Relaxed crystal structures

CuBF4 (I-4), relaxed in r2SCAN:
{"group": "I-4", "cell": {"a": 5.803, "c": 4.416}, "sites": [["B", "2a", 0, 0, 0], ["Cu", "2c", 0, 0.5, 0.25], ["F", "8g", 0.1192, 0.158, 0.1825]]}

AgBF4 (I-4), relaxed in r2SCAN:
{"group": "I-4", "cell": {"a": 5.924, "c": 4.099}, "sites": [["B", "2a", 0, 0, 0], ["Ag", "2c", 0, 0.5, 0.25], ["F", "8g", 0.1615, 0.1095, 0.1941]]}

LiGaBr4 (I-4), relaxed in r2SCAN:
{"group": "I-4", "cell": {"a": 6.023, "c": 10.602}, "sites": [["Ga", "2a", 0, 0, 0], ["Li", "2c", 0, 0.5, 0.25], ["Br", "8g", 0.2321, 0.2224, 0.1249]]}

ZnSeO4 (I-4), relaxed in r2SCAN:
{"group": "I-4", "cell": {"a": 5.162, "c": 7.529}, "sites": [["Se", "2a", 0, 0, 0], ["Zn", "2c", 0, 0.5, 0.25], ["O", "8g", 0.1583, 0.2141, 0.1212]]}

LiBrF4 (I-4), relaxed in r2SCAN:
{"group": "I-4", "cell": {"a": 6.404, "c": 4.408}, "sites": [["Br", "2a", 0, 0, 0], ["Li", "2c", 0, 0.5, 0.25], ["F", "8g", 0.0933, 0.2832, 0.0007]]}

LiClF4 (I-4), relaxed in r2SCAN:
{"group": "I-4", "cell": {"a": 6.105, "c": 4.643}, "sites": [["Cl", "2a", 0, 0, 0], ["Li", "2c", 0, 0.5, 0.25], ["F", "8g", 0.1005, 0.2798, -0.0003]]}

LiAgF4 (I-4), relaxed in HSEsol:
{"group": "I-4", "cell": {"a": 6.149, "c": 4.817}, "sites": [["Ag", "2a", 0, 0, 0], ["Li", "2c", 0, 0.5, 0.25], ["F", "8g", 0.1062, 0.2872, 0.0102]]}

GaAsO4 (I-4), relaxed in HSEsol:
{"group": "I-4", "cell": {"a": 5.102, "c": 7.542}, "sites": [["Ga", "2a", 0, 0, 0], ["As", "2c", 0, 0.5, 0.25], ["O", "8g", 0.1412, 0.2662, 0.1282]]}

NaBrF4 (I-4), relaxed in r2SCAN:
{"group": "I-4", "cell": {"a": 7.298, "c": 4.069}, "sites": [["Br", "2a", 0, 0, 0], ["Na", "2c", 0, 0.5, 0.25], ["F", "8g", 0.08, 0.2486, -0.01]]}
